Relaxed surfaces of Y2Ni12P7 (P-6)

Miller indices refer to the conventional cell with roughly a = 9.0 Å, c = 3.7 Å. A slab's termination, or an adsorbate's site, needn't be the most stable one. Unless it was free, the lattice is the bulk crystal's, which may come from another functional.

A (10-10) slab (24 Ni, 14 P and 4 Y atoms), relaxed in r2SCAN with the first 16 atoms held:
42
Lattice="3.6707 0 0 0 8.9774 0 0 0 29.6539" pbc="T T F"
Ni 0 1.393 11.947
Ni 1.835 3.001 13.012
P 1.835 5.325 13.221
Ni 0 6.706 13.469
Y 1.835 0 13.766
P 0 2.163 14.055
Ni 0 4.359 14.229
Ni 1.835 5.865 15.425
P 0 7.645 15.495
Ni 1.835 2.993 15.632
Ni 0 0.879 15.881
P 0 4.489 16.357
Ni 1.835 8.129 16.741
P 1.835 1.355 17.201
Ni 0 6.397 17.309
Ni 0 2.711 17.534
P 0 3.044 7.713
Ni 1.835 1.289 7.938
P 0 0.009 8.149
Ni 1.835 7.806 8.196
Ni 0 5.157 8.369
Ni 1.835 3.577 8.938
P 1.835 5.877 9.339
Ni 0 1.799 9.545
Ni 0 7.275 9.699
Ni 1.835 0.089 10.568
P 1.835 2.282 10.851
Y 0 4.461 11.178
Ni 1.835 6.752 11.482
P 0 8.145 11.724
Ni 1.835 4.614 18.035
P 1.835 6.797 18.643
Y 0 8.954 18.959
Ni 1.835 2.313 19.295
P 0 3.696 19.519
Ni 0 5.906 19.705
Ni 1.835 7.436 20.836
Ni 0 2.14 21.015
P 1.835 0.9 21.178
Y 1.835 4.472 21.522
P 0 6.596 21.842
Ni 0 8.801 21.76

A (12-31) slab (60 Ni, 35 P and 10 Y atoms), relaxed in r2SCAN with the first 33 atoms held:
105
Lattice="9.6989 0 0 -1.3764 11.515 0 0 0 25.9894" pbc="T T F"
P 0.83 5.318 11.084
Ni 1.965 7.329 11.136
P 4.112 3.35 11.247
Ni 5.167 5.399 11.305
P 9.619 0.104 11.457
P 7.703 3.14 12.238
P 8.322 8.015 12.41
P 2.165 11.427 12.411
Ni 7.517 5.676 12.516
Ni 4.258 7.519 12.476
Ni 0.703 9.341 12.64
P 5.401 9.479 12.58
Y 6.239 0.756 12.792
Ni 0.269 6.725 12.823
Ni -0.078 4.162 12.897
Ni 3.461 2.103 13.003
Ni 5.644 3.626 12.953
Ni 1.51 0.407 13.101
Ni 9.036 1.576 13.14
Y 2.778 5.013 13.174
Ni 7.744 10.282 13.22
P 2.219 7.824 13.378
Ni 3.354 9.835 13.43
P 5.501 5.856 13.541
Ni 6.556 7.906 13.599
P 1.309 2.611 13.751
P -0.607 5.646 14.532
P 4.931 2.418 14.705
P 0.013 10.522 14.704
Ni -0.793 8.183 14.81
Ni 5.647 10.026 14.77
Ni 3.468 0.332 14.934
P 8.166 0.47 14.874
P 3.54 9.705 7.648
P 5.764 3.487 7.947
P -0.644 6.397 7.933
P 2.657 4.498 7.973
Y 2.109 7.25 8.074
Ni 1.564 2.572 8.192
Ni 4.784 0.373 8.345
Ni 7.167 1.92 8.331
Ni 7.676 4.47 8.314
Ni 1.513 10.2 8.425
Ni 5.449 10.559 8.445
Ni -0.696 8.501 8.522
Y 8.324 11.472 8.546
Ni 7.043 6.949 8.553
P 9.149 2.772 8.739
Ni 4.842 8.152 8.659
Ni 0.574 4.798 8.802
Ni 4.939 5.387 8.752
P 2.723 0.855 8.864
Ni 3.92 2.925 8.934
P 6.898 9.09 9.079
P 6.344 0.654 9.901
P 0.783 8.913 10.042
Ni 2.821 4.986 10.183
P 6.953 5.581 10.165
P 3.992 6.948 10.255
Ni 6.161 3.2 10.368
Ni -0.722 6.775 10.444
Y 3.454 9.759 10.537
Ni 8.259 1.645 10.608
Ni 8.625 4.207 10.59
Ni 4.226 1.156 10.704
Ni 0.679 11.122 10.715
Ni 8.467 9.424 10.81
Y 1.406 2.49 10.882
Ni 6.329 7.858 10.93
Ni 6.284 10.593 10.851
Y 7.632 3.275 15.093
Ni 1.649 9.201 15.123
Ni 1.294 6.676 15.192
Ni 2.887 2.833 15.346
Ni 4.857 4.605 15.266
Ni 7.04 6.114 15.266
Ni 0.663 1.223 15.378
Ni 0.689 4.079 15.386
Y 4.187 7.513 15.435
Ni 6.173 0.818 15.697
P 3.622 10.342 15.687
Ni 7.901 10.432 15.835
P 6.91 8.357 15.886
P 2.667 5.079 16.113
Ni 0.616 10.74 16.924
Ni 4.907 2.738 17.02
P 0.803 8.248 16.97
Ni 8.356 0.999 17.118
P 2.85 1.511 17.137
P 6.305 4.921 17.095
P -0.18 3.023 17.299
Ni 4.453 0.159 17.372
Y -0.64 5.845 17.403
Ni 2.819 9.166 17.391
Ni 1.953 3.537 17.483
Ni 2.253 6.762 17.499
Ni 6.183 7.111 17.52
Ni 8.448 8.7 17.451
Ni 4.288 5.452 17.578
Ni 7.364 3.182 17.794
Ni 0.932 1.261 17.949
Y 5.6 10.002 17.898
P 6.292 1.253 17.974
P 8.311 10.841 18.027
P 4.151 7.586 18.331

A (11-20) slab (36 Ni, 21 P and 6 Y atoms), relaxed in r2SCAN with the first 26 atoms held:
63
Lattice="3.6707 0 0 0 15.5494 0 0 0 28.8961" pbc="T T F"
Ni 1.835 14.616 12.019
Y 1.835 2.592 12.139
Y 0 7.775 12.139
P 0 12.958 12.139
Ni 0 10.83 12.269
P 0 0.573 12.97
Ni 1.835 5.567 12.987
P 0 4.321 13.471
Ni 1.835 9.613 13.626
Ni 1.835 12.233 13.634
Ni 0 14.134 13.917
Ni 1.835 0.369 14.292
P 1.835 7.476 14.33
Ni 0 2.295 14.41
P 0 10.655 14.464
Ni 0 6.135 14.719
Ni 0 8.547 15.235
Ni 1.835 4.251 15.252
P 1.835 13.801 15.273
Ni 0 12.482 15.749
P 1.835 2.047 15.791
Ni 1.835 6.841 16.508
Y 0 0 16.627
P 0 5.183 16.627
Y 1.835 10.366 16.627
Ni 0 3.055 16.757
Y 1.835 10.299 7.776
P 0 8.354 8.485
P 0 12.134 8.595
Ni 1.835 13.218 8.737
Ni 1.835 1.75 9.399
Ni 0 6.444 9.538
Ni 1.835 4.175 9.679
P 0 2.89 9.819
Ni 1.835 8.155 9.78
P 1.835 15.171 9.806
Ni 0 10.089 9.931
Ni 0 13.848 10.194
P 1.835 6.064 10.739
Ni 0 0.736 10.758
Ni 1.835 12.095 11.009
Ni 0 4.732 11.286
P 1.835 9.855 11.3
P 0 8.346 17.422
Ni 1.835 13.398 17.463
P 0 12.062 17.991
Ni 1.835 1.845 18.116
Ni 1.835 4.457 18.148
Ni 0 6.435 18.354
Ni 1.835 8.162 18.836
Ni 0 9.992 18.825
P 1.835 15.221 18.9
P 0 2.897 19.003
Ni 0 13.858 19.241
Ni 0 0.768 19.44
Ni 1.835 11.893 19.437
P 1.835 6.011 19.922
Ni 0 4.786 20.017
P 1.835 9.864 20.477
Ni 1.835 14.119 20.842
Y 0 7.846 21.014
Ni 0 11 20.957
P 0 13.103 21.428

A (0001) slab (36 Ni, 21 P and 6 Y atoms), relaxed in r2SCAN with the first 21 atoms held:
63
Lattice="8.9774 0 0 -4.4887 7.7747 0 0 0 24.4767" pbc="T T F"
Y 0 0 11.321
Ni 6.267 1.415 11.321
Ni 2.581 1.64 11.321
P 4.489 2.592 11.321
Ni -0.879 3.067 11.321
P 1.332 3.454 11.321
Ni 4.619 4.72 11.321
P -2.163 4.894 11.321
Ni 2.272 5.48 11.321
Ni -1.393 7.002 11.321
P 0.831 7.201 11.321
P 2.191 0.299 13.156
Ni 4.369 0.934 13.156
P 7.623 1.748 13.156
Ni 0.848 2.207 13.156
Ni 5.984 3.317 13.156
Ni 3.113 3.524 13.156
Y 0 5.183 13.156
P 3.652 5.727 13.156
Ni -3.001 5.936 13.156
Ni 2.153 7.406 13.156
P 1.214 3.391 7.513
P -2.158 5.028 7.513
P 0.945 7.13 7.513
Y 0 0 7.594
P 4.489 2.592 7.756
Ni -0.964 3.144 7.822
Ni 2.248 5.368 7.822
Ni -1.284 7.038 7.822
Ni 6.187 1.358 7.886
Ni 2.572 1.738 7.886
Ni 4.708 4.679 7.886
Y 0 5.183 9.406
P 2.166 0.307 9.479
P 7.629 1.722 9.479
Ni 0.81 2.209 9.497
P 3.672 5.746 9.479
Ni -2.98 5.968 9.497
Ni 2.17 7.372 9.497
Ni 4.358 0.874 9.586
Ni 6.041 3.337 9.586
Ni 3.067 3.563 9.586
Ni 6.305 1.386 14.907
Ni 2.536 1.621 14.907
P 4.489 2.592 14.917
Ni 4.625 4.767 14.907
Ni -0.851 3.081 14.99
Ni 2.246 5.498 14.99
Ni -1.395 6.971 14.99
Y 0 0 15.091
P 1.315 3.465 15.061
P -2.145 4.904 15.061
P 0.83 7.181 15.061
Ni 4.345 0.914 16.422
Ni 6.013 3.306 16.422
Ni 3.108 3.555 16.422
Ni 0.849 2.106 16.711
Ni -3.09 5.986 16.711
Ni 2.24 7.457 16.711
P 2.243 0.296 16.915
P 7.599 1.795 16.915
Y 0 5.183 16.89
P 3.623 5.684 16.915

A (21-31) slab (60 Ni, 35 P and 10 Y atoms), relaxed in r2SCAN with the first 37 atoms held:
105
Lattice="9.6989 0 0 1.3764 11.515 0 0 0 26.5368" pbc="T T F"
Ni 4.734 0.511 11.19
P 2.766 2.01 11.298
Ni 2.182 4.416 11.253
P 4.198 5.452 11.341
Ni 2.666 7.176 11.466
Ni 7.583 9.687 11.701
Ni 8.388 7.167 12.005
Ni 3.46 9.598 12.238
Ni 9.43 4.814 12.27
P 1.99 11.321 12.402
Ni 0.687 2.356 12.598
P 5.687 2.309 12.741
P 5.611 10.388 12.678
Ni 2.645 0.536 12.834
Y 5.531 7.519 12.827
Ni 7.734 3.187 13.02
Ni 5.441 4.538 13.092
Y 7.615 0.26 13.21
P 7.48 5.464 13.316
P 8.917 8.927 13.339
Ni 3.142 5.691 13.378
Ni 3.344 3.017 13.484
Ni 10.492 6.922 13.547
P 1.376 4.516 13.592
P 2.808 7.958 13.635
Ni 1.276 9.683 13.76
Ni 4.818 0.678 13.995
Ni 6.999 9.673 14.299
Ni 0.694 0.589 14.532
Ni 8.04 7.32 14.564
P 8.923 2.312 14.696
Ni 8.996 4.862 14.892
P 2.845 1.379 14.972
P 4.298 4.815 15.035
Ni 1.256 3.043 15.128
Y 4.142 10.025 15.121
Ni 6.345 5.693 15.314
P 4.811 6.359 7.832
Ni 6.287 4.685 7.884
P 8.353 5.37 8.034
P 6.039 10.149 8.032
P 9.927 8.81 8.138
Ni 4.566 8.589 8.163
Y 8.312 2.399 8.275
Ni 6.804 7.096 8.313
Y 2.076 6.695 8.498
Ni 2.267 9.705 8.541
Ni 4.337 11.312 8.478
P 0.679 0.415 8.66
Ni 9.806 10.95 8.665
Ni 5.548 0.493 8.855
P 5.592 2.84 8.929
P 2.105 3.895 8.864
Ni 7.853 9.469 9.024
Ni 4.132 4.662 9.134
Ni 3.519 2.082 9.206
Ni 9.019 7.115 9.356
Ni 9.804 4.603 9.613
Ni 1.098 2.275 9.894
Ni 4.875 7.045 10.045
P 3.447 8.802 10.102
P 7.014 7.893 10.376
Ni 5.449 9.69 10.365
P 8.405 11.326 10.352
Y 6.947 5.004 10.521
Ni 3.24 11.454 10.546
Ni 9.054 0.722 10.741
Ni 6.806 2.042 10.742
Y 10.403 9.24 10.938
P 8.88 2.958 11.005
P 10.318 6.386 10.995
Ni 4.56 3.24 11.139
Ni 4.059 7.017 15.416
Y 6.214 2.767 15.519
Ni 1.811 8.135 15.613
P 7.528 11.404 15.644
Ni 1.91 5.468 15.667
P 6.114 7.968 15.665
Ni 9.144 9.388 15.705
P 9.724 6.922 15.827
Ni 8.259 0.705 15.998
P 1.412 10.469 15.951
Ni 3.464 3.164 16.243
Ni 4.178 0.651 16.595
Ni 9.005 3.088 16.882
Ni 6.744 9.804 17.001
P 7.463 4.849 17.125
Ni 7.726 7.321 17.075
P 1.412 3.912 17.302
Ni 9.515 5.464 17.352
Ni 4.798 8.375 17.397
P 2.87 7.455 17.495
Y 1.43 1.067 17.577
Ni 2.631 9.649 17.581
Ni 6.351 0.628 17.742
Ni 10.274 7.883 17.743
Y 4.804 5.356 17.791
P 4.69 10.515 17.908
Ni 9.999 10.67 17.874
P 4.738 2.353 18.036
P 8.529 9.143 18.08
P 8.357 1.37 18.205
Ni 6.832 3.013 18.159
Ni 2.018 5.724 18.333
Ni 2.99 3.449 18.677

A (10-10) slab (24 Ni, 14 P and 4 Y atoms), relaxed in RPBE with the first 21 atoms held:
42
Lattice="3.7262 0 0 0 9.1183 0 0 0 29.8872" pbc="T T F"
P 0 3.135 6.466
Ni 1.863 1.328 6.686
P 0 0.037 6.914
Ni 1.863 7.945 6.953
Ni 0 5.28 7.153
Ni 1.863 3.666 7.721
P 1.863 6.009 8.157
Ni 0 1.866 8.329
Ni 0 7.431 8.512
Ni 1.863 0.129 9.364
P 1.863 2.35 9.658
Y 0 4.559 9.991
Ni 1.863 6.934 10.374
P 0 8.282 10.579
Ni 0 1.418 10.779
Ni 1.863 3.04 11.856
P 1.863 5.4 12.063
Ni 0 6.812 12.317
Y 1.863 0 12.623
P 0 2.189 12.921
Ni 0 4.419 13.091
Ni 1.863 5.948 14.301
P 0 7.776 14.369
Ni 1.863 3.046 14.572
Ni 0 0.901 14.788
P 0 4.545 15.262
Ni 1.863 8.274 15.629
P 1.863 1.369 16.144
Ni 0 6.507 16.197
Ni 0 2.755 16.506
Ni 1.863 4.695 16.974
P 1.863 6.917 17.569
Y 0 9.089 17.91
Ni 1.863 2.344 18.275
P 0 3.757 18.501
Ni 0 6.008 18.648
Ni 1.863 7.551 19.81
Ni 0 2.177 20.026
P 1.863 0.899 20.162
Y 1.863 4.576 20.474
P 0 6.695 20.829
Ni 0 8.935 20.771

A (10-10) slab (24 Ni, 14 P and 4 Y atoms), relaxed in RPBE with the first 21 atoms held:
42
Lattice="3.7262 0 0 0 9.1183 0 0 0 29.8872" pbc="T T F"
P 0 6.688 6.556
Ni 0 8.931 6.625
Y 1.863 4.567 6.928
P 1.863 0.897 7.239
Ni 0 2.17 7.381
Ni 1.863 7.546 7.58
Ni 0 6.001 8.735
P 0 3.748 8.91
Ni 1.863 2.348 9.137
Y 0 9.091 9.485
P 1.863 6.913 9.813
Ni 1.863 4.691 10.443
Ni 0 2.754 10.928
Ni 0 6.504 11.171
P 1.863 1.374 11.263
Ni 1.863 8.263 11.748
P 0 4.559 12.132
Ni 0 0.888 12.614
Ni 1.863 3.031 12.861
P 0 7.766 13.017
Ni 1.863 5.955 13.091
Ni 0 4.435 14.301
P 0 2.202 14.443
Y 1.863 0.004 14.762
Ni 0 6.83 15.121
P 1.863 5.417 15.337
Ni 1.863 3.066 15.533
Ni 0 1.465 16.56
P 0 8.32 16.84
Ni 1.863 6.881 17.085
Y 0 4.554 17.4
P 1.863 2.357 17.718
Ni 1.863 0.132 17.997
Ni 0 7.43 18.893
Ni 0 1.846 19.035
P 1.863 5.998 19.256
Ni 1.863 3.657 19.665
Ni 0 5.266 20.245
Ni 1.863 7.949 20.442
P 0 0.039 20.482
Ni 1.863 1.331 20.695
P 0 3.111 20.91

A (10-10) slab with H added as an adsorbate (1 H, 48 Ni, 28 P and 8 Y atoms), relaxed in RPBE with the first 42 atoms held:
85
Lattice="7.4524 0 0 0 9.1183 0 0 0 29.8872" pbc="T T F"
P 0 3.135 6.466
P 3.726 3.135 6.466
Ni 1.863 1.328 6.686
Ni 5.589 1.328 6.686
P 0 0.037 6.914
P 3.726 0.037 6.914
Ni 1.863 7.945 6.953
Ni 5.589 7.945 6.953
Ni 0 5.28 7.153
Ni 3.726 5.28 7.153
Ni 1.863 3.666 7.721
Ni 5.589 3.666 7.721
P 1.863 6.009 8.157
P 5.589 6.009 8.157
Ni 0 1.866 8.329
Ni 3.726 1.866 8.329
Ni 0 7.431 8.512
Ni 3.726 7.431 8.512
Ni 1.863 0.129 9.364
Ni 5.589 0.129 9.364
P 1.863 2.35 9.658
P 5.589 2.35 9.658
Y 0 4.559 9.991
Y 3.726 4.559 9.991
Ni 1.863 6.934 10.374
Ni 5.589 6.934 10.374
P 0 8.282 10.579
P 3.726 8.282 10.579
Ni 0 1.418 10.779
Ni 3.726 1.418 10.779
Ni 1.863 3.04 11.856
Ni 5.589 3.04 11.856
P 1.863 5.4 12.063
P 5.589 5.4 12.063
Ni 0 6.812 12.317
Ni 3.726 6.812 12.317
Y 1.863 0 12.623
Y 5.589 0 12.623
P 0 2.189 12.921
P 3.726 2.189 12.921
Ni 0 4.419 13.091
Ni 3.726 4.419 13.091
Ni 1.861 5.953 14.299
Ni 5.592 5.953 14.299
P 0 7.773 14.369
P 3.726 7.774 14.371
Ni 1.873 3.043 14.566
Ni 5.58 3.043 14.566
Ni 0 0.895 14.782
Ni 3.726 0.902 14.793
P 0 4.544 15.257
P 3.726 4.531 15.264
Ni 1.862 8.267 15.637
Ni 5.59 8.267 15.637
P 1.863 1.366 16.147
P 5.589 1.366 16.147
Ni 0 6.504 16.201
Ni 3.726 6.494 16.194
Ni 0 2.743 16.482
Ni 3.726 2.749 16.526
Ni 1.856 4.69 16.962
Ni 5.596 4.69 16.962
P 1.864 6.907 17.567
P 5.589 6.907 17.567
Y 0 9.102 17.934
Y 3.726 9.082 17.902
Ni 1.84 2.344 18.299
Ni 5.613 2.344 18.299
P 0 3.733 18.454
P 3.726 3.751 18.525
Ni 0 5.963 18.646
Ni 3.726 5.993 18.642
Ni 1.865 7.552 19.8
Ni 5.587 7.552 19.8
Ni 3.726 2.15 20.019
P 1.863 0.866 20.128
P 5.589 0.866 20.128
Ni 0 2.25 20.147
Y 1.836 4.556 20.512
Y 5.616 4.556 20.512
P 0 6.706 20.795
P 3.726 6.676 20.82
Ni 0 8.934 20.781
Ni 3.726 8.917 20.778
H 0 3.367 21.352

A (10-10) slab with S added as an adsorbate (48 Ni, 28 P, 1 S and 8 Y atoms), relaxed in RPBE with the first 42 atoms held:
85
Lattice="7.4524 0 0 0 9.1183 0 0 0 29.8872" pbc="T T F"
P 0 3.135 6.466
P 3.726 3.135 6.466
Ni 1.863 1.328 6.686
Ni 5.589 1.328 6.686
P 0 0.037 6.914
P 3.726 0.037 6.914
Ni 1.863 7.945 6.953
Ni 5.589 7.945 6.953
Ni 0 5.28 7.153
Ni 3.726 5.28 7.153
Ni 1.863 3.666 7.721
Ni 5.589 3.666 7.721
P 1.863 6.009 8.157
P 5.589 6.009 8.157
Ni 0 1.866 8.329
Ni 3.726 1.866 8.329
Ni 0 7.431 8.512
Ni 3.726 7.431 8.512
Ni 1.863 0.129 9.364
Ni 5.589 0.129 9.364
P 1.863 2.35 9.658
P 5.589 2.35 9.658
Y 0 4.559 9.991
Y 3.726 4.559 9.991
Ni 1.863 6.934 10.374
Ni 5.589 6.934 10.374
P 0 8.282 10.579
P 3.726 8.282 10.579
Ni 0 1.418 10.779
Ni 3.726 1.418 10.779
Ni 1.863 3.04 11.856
Ni 5.589 3.04 11.856
P 1.863 5.4 12.063
P 5.589 5.4 12.063
Ni 0 6.812 12.317
Ni 3.726 6.812 12.317
Y 1.863 0 12.623
Y 5.589 0 12.623
P 0 2.189 12.921
P 3.726 2.189 12.921
Ni 0 4.419 13.091
Ni 3.726 4.419 13.091
Ni 1.862 5.951 14.295
Ni 5.593 5.951 14.296
P 0.004 7.777 14.367
P 3.73 7.777 14.37
Ni 1.875 3.04 14.567
Ni 5.588 3.041 14.567
Ni 0.004 0.901 14.782
Ni 3.731 0.907 14.793
P 0.007 4.537 15.259
P 3.733 4.526 15.265
Ni 1.868 8.268 15.631
Ni 5.594 8.268 15.631
P 1.869 1.369 16.148
P 5.598 1.369 16.148
Ni 0.006 6.502 16.194
Ni 3.732 6.493 16.189
Ni 0.009 2.742 16.503
Ni 3.736 2.748 16.537
Ni 1.864 4.689 16.928
Ni 5.604 4.689 16.93
P 1.873 6.893 17.556
P 5.598 6.894 17.556
Y 0.01 9.092 17.922
Y 3.736 9.079 17.877
Ni 1.856 2.364 18.308
Ni 5.622 2.363 18.309
P 0.012 3.723 18.496
P 3.738 3.754 18.543
Ni 0.013 5.943 18.636
Ni 3.739 5.977 18.641
Ni 1.89 7.547 19.774
Ni 5.589 7.548 19.774
Ni 3.741 2.132 20.003
P 1.883 0.834 20.088
P 5.596 0.833 20.088
Ni 0.014 2.2 20.146
Y 1.822 4.538 20.66
Y 5.657 4.538 20.661
P 0.013 6.747 20.746
P 3.74 6.672 20.811
Ni 0.014 8.926 20.761
Ni 3.74 8.904 20.77
S 0.013 3.341 22.153

A (10-10) slab with S added as an adsorbate (48 Ni, 28 P, 1 S and 8 Y atoms), relaxed in RPBE with the first 42 atoms held:
85
Lattice="7.4524 0 0 0 9.1183 0 0 0 29.8872" pbc="T T F"
P 0 3.135 6.466
P 3.726 3.135 6.466
Ni 1.863 1.328 6.686
Ni 5.589 1.328 6.686
P 0 0.037 6.914
P 3.726 0.037 6.914
Ni 1.863 7.945 6.953
Ni 5.589 7.945 6.953
Ni 0 5.28 7.153
Ni 3.726 5.28 7.153
Ni 1.863 3.666 7.721
Ni 5.589 3.666 7.721
P 1.863 6.009 8.157
P 5.589 6.009 8.157
Ni 0 1.866 8.329
Ni 3.726 1.866 8.329
Ni 0 7.431 8.512
Ni 3.726 7.431 8.512
Ni 1.863 0.129 9.364
Ni 5.589 0.129 9.364
P 1.863 2.35 9.658
P 5.589 2.35 9.658
Y 0 4.559 9.991
Y 3.726 4.559 9.991
Ni 1.863 6.934 10.374
Ni 5.589 6.934 10.374
P 0 8.282 10.579
P 3.726 8.282 10.579
Ni 0 1.418 10.779
Ni 3.726 1.418 10.779
Ni 1.863 3.04 11.856
Ni 5.589 3.04 11.856
P 1.863 5.4 12.063
P 5.589 5.4 12.063
Ni 0 6.812 12.317
Ni 3.726 6.812 12.317
Y 1.863 0 12.623
Y 5.589 0 12.623
P 0 2.189 12.921
P 3.726 2.189 12.921
Ni 0 4.419 13.091
Ni 3.726 4.419 13.091
Ni 1.857 5.94 14.309
Ni 5.595 5.94 14.309
P 0 7.774 14.376
P 3.726 7.776 14.37
Ni 1.866 3.049 14.565
Ni 5.586 3.049 14.565
Ni 0 0.903 14.79
Ni 3.726 0.9 14.786
P 0 4.557 15.26
P 3.726 4.552 15.26
Ni 1.863 8.27 15.631
Ni 5.589 8.27 15.631
P 1.864 1.371 16.136
P 5.589 1.371 16.136
Ni 0 6.511 16.221
Ni 3.726 6.509 16.2
Ni 0 2.767 16.497
Ni 3.726 2.759 16.495
Ni 1.857 4.703 17.001
Ni 5.595 4.703 17.001
P 1.863 6.928 17.582
P 5.59 6.928 17.582
Y 0 9.101 17.894
Y 3.726 9.095 17.906
Ni 1.869 2.349 18.259
Ni 5.583 2.349 18.259
P 0 3.775 18.488
P 3.726 3.769 18.491
Ni 3.726 6.008 18.646
Ni 0 6.012 18.699
Ni 1.871 7.577 19.813
Ni 5.582 7.577 19.813
Ni 0 2.157 19.957
Ni 3.726 2.191 20.014
P 1.874 0.91 20.148
P 5.579 0.91 20.148
Y 1.867 4.546 20.533
Y 5.586 4.546 20.533
P 3.726 6.692 20.829
P 0 6.831 20.791
Ni 3.726 8.945 20.783
Ni 0 9.002 20.811
S 0 5.347 22.379

A (12-31) slab (48 Ni, 28 P and 8 Y atoms), relaxed in RPBE with the first 42 atoms held:
84
Lattice="9.8503 0 0 -1.4012 11.6927 0 0 0 23.8115" pbc="T T F"
P 6.404 0.642 9.98
P 7.039 5.593 10.148
Ni 2.906 5.095 10.213
P 0.793 9.053 10.15
Ni 6.212 3.218 10.262
P 4.071 7.086 10.314
Ni -0.691 6.932 10.384
Y 3.524 9.915 10.536
Ni 8.357 1.676 10.649
Ni 8.71 4.277 10.575
Ni 4.317 1.135 10.703
Ni 0.71 11.281 10.747
Ni 8.579 9.56 10.845
Y 1.41 2.544 10.925
Ni 6.363 10.75 10.886
Ni 6.452 7.902 10.962
P 0.842 5.39 11.139
Ni 1.997 7.439 11.184
P 4.164 3.406 11.296
Ni 5.239 5.487 11.354
P 9.777 0.107 11.502
P 7.814 3.185 12.309
Ni 4.316 7.639 12.542
P 8.449 8.137 12.478
P 2.203 11.596 12.48
Ni 7.622 5.762 12.592
P 5.481 9.63 12.644
Ni 0.718 9.476 12.714
Y 6.335 0.766 12.866
Ni 0.269 6.821 12.904
Ni 5.727 3.679 13.033
Ni -0.084 4.22 12.979
Ni 3.521 2.132 13.077
Ni 1.539 0.411 13.175
Ni 9.174 1.601 13.216
Y 2.819 5.088 13.254
Ni 7.861 10.446 13.292
P 2.252 7.934 13.469
Ni 3.407 9.983 13.514
P 5.574 5.95 13.626
Ni 6.649 8.031 13.683
P 1.336 2.651 13.832
P 3.589 9.835 7.631
P 5.839 3.459 7.887
P -0.623 6.523 7.919
P 2.684 4.576 7.965
Y 2.146 7.358 8.137
Ni 1.569 2.607 8.178
Ni 7.766 4.502 8.247
Ni 4.847 0.356 8.316
Ni 7.28 1.855 8.31
Ni 1.519 10.332 8.437
Ni 5.538 10.735 8.439
Ni -0.67 8.68 8.508
Ni 7.189 7.054 8.553
Y -1.396 11.655 8.589
P 9.274 2.804 8.733
Ni 4.93 8.278 8.665
Ni 0.582 4.877 8.815
Ni 5.078 5.428 8.751
P 2.754 0.862 8.863
Ni 3.953 2.965 8.922
P 7.014 9.231 9.077
P -0.607 5.814 14.781
Ni -0.803 8.356 14.762
Ni 3.58 0.234 14.859
P 5.002 2.456 14.91
Ni 5.69 10.16 14.914
P 0.061 10.71 14.957
P 8.28 0.528 15.127
Y 7.779 3.373 15.186
Ni 1.436 6.751 15.22
Ni 1.684 9.31 15.209
Ni 0.864 4.293 15.334
Ni 4.869 4.689 15.325
Ni 7.141 6.252 15.282
Ni 0.603 1.128 15.352
Ni 2.946 2.989 15.416
Ni 6.085 0.689 15.621
Y 4.266 7.617 15.665
P 3.587 10.412 15.81
P 7.021 8.455 15.891
Ni 7.99 10.442 15.871
P 2.804 5.163 16.172

A (12-31) slab (48 Ni, 28 P and 8 Y atoms), relaxed in RPBE with the first 42 atoms held:
84
Lattice="9.8503 0 0 -1.4012 11.6927 0 0 0 23.8115" pbc="T T F"
P 3.589 9.835 6.381
P 5.839 3.459 6.637
P 2.684 4.576 6.715
P -0.623 6.523 6.669
Ni 1.569 2.607 6.928
Y 2.146 7.358 6.887
Ni 7.766 4.502 6.997
Ni 4.847 0.356 7.066
Ni 7.28 1.855 7.06
Ni 1.519 10.332 7.187
Ni 5.538 10.735 7.189
Ni 7.189 7.054 7.303
Ni -0.67 8.68 7.258
Y -1.396 11.655 7.339
Ni 4.93 8.278 7.415
P 9.274 2.804 7.483
Ni 5.078 5.428 7.501
P 2.754 0.862 7.613
Ni 0.582 4.877 7.565
Ni 3.953 2.965 7.672
P 7.014 9.231 7.827
P 6.404 0.642 8.73
P 7.039 5.593 8.898
P 0.793 9.053 8.9
Ni 6.212 3.218 9.012
Ni 2.906 5.095 8.963
Ni -0.691 6.932 9.134
P 4.071 7.086 9.064
Ni 8.71 4.277 9.325
Y 3.524 9.915 9.286
Ni 8.357 1.676 9.399
Ni 4.317 1.135 9.453
Ni 0.71 11.281 9.497
Ni 8.579 9.56 9.595
Ni 6.363 10.75 9.636
Y 1.41 2.544 9.675
Ni 6.452 7.902 9.712
P 0.842 5.39 9.889
Ni 1.997 7.439 9.934
P 4.164 3.406 10.046
Ni 5.239 5.487 10.104
P 9.777 0.107 10.252
P 7.808 3.187 11.065
P 8.453 8.121 11.207
P 2.205 11.565 11.217
Ni 7.611 5.808 11.258
Ni 4.296 7.629 11.304
Ni 0.723 9.396 11.374
P 5.481 9.651 11.375
Y 6.336 0.773 11.615
Ni -0.114 4.218 11.729
Ni 0.259 6.769 11.66
Ni 3.519 2.105 11.794
Ni 5.723 3.643 11.78
Ni 1.523 0.282 11.883
Ni 9.138 1.592 11.932
Ni 7.702 10.425 11.913
Y 2.839 5.069 11.981
P 2.257 7.931 12.238
Ni 3.461 9.962 12.229
P 5.602 5.946 12.402
Ni 6.603 8.063 12.355
P 1.309 2.598 12.659
P -0.6 5.808 13.54
Ni -0.804 8.375 13.468
Ni 3.573 0.207 13.584
P 4.996 2.445 13.645
Ni 5.672 10.164 13.67
P 0.079 10.682 13.726
P 8.252 0.525 13.86
Y 7.772 3.379 13.932
Ni 1.705 9.299 13.937
Ni 7.157 6.284 14.003
Ni 1.442 6.74 13.968
Ni 0.581 1.055 14.068
Ni 0.873 4.294 14.082
Ni 4.88 4.677 14.074
Ni 2.955 2.988 14.154
Ni 6.068 0.687 14.371
Y 4.271 7.611 14.414
Ni 7.975 10.434 14.548
P 7.007 8.464 14.587
P 3.583 10.404 14.554
P 2.815 5.158 14.913
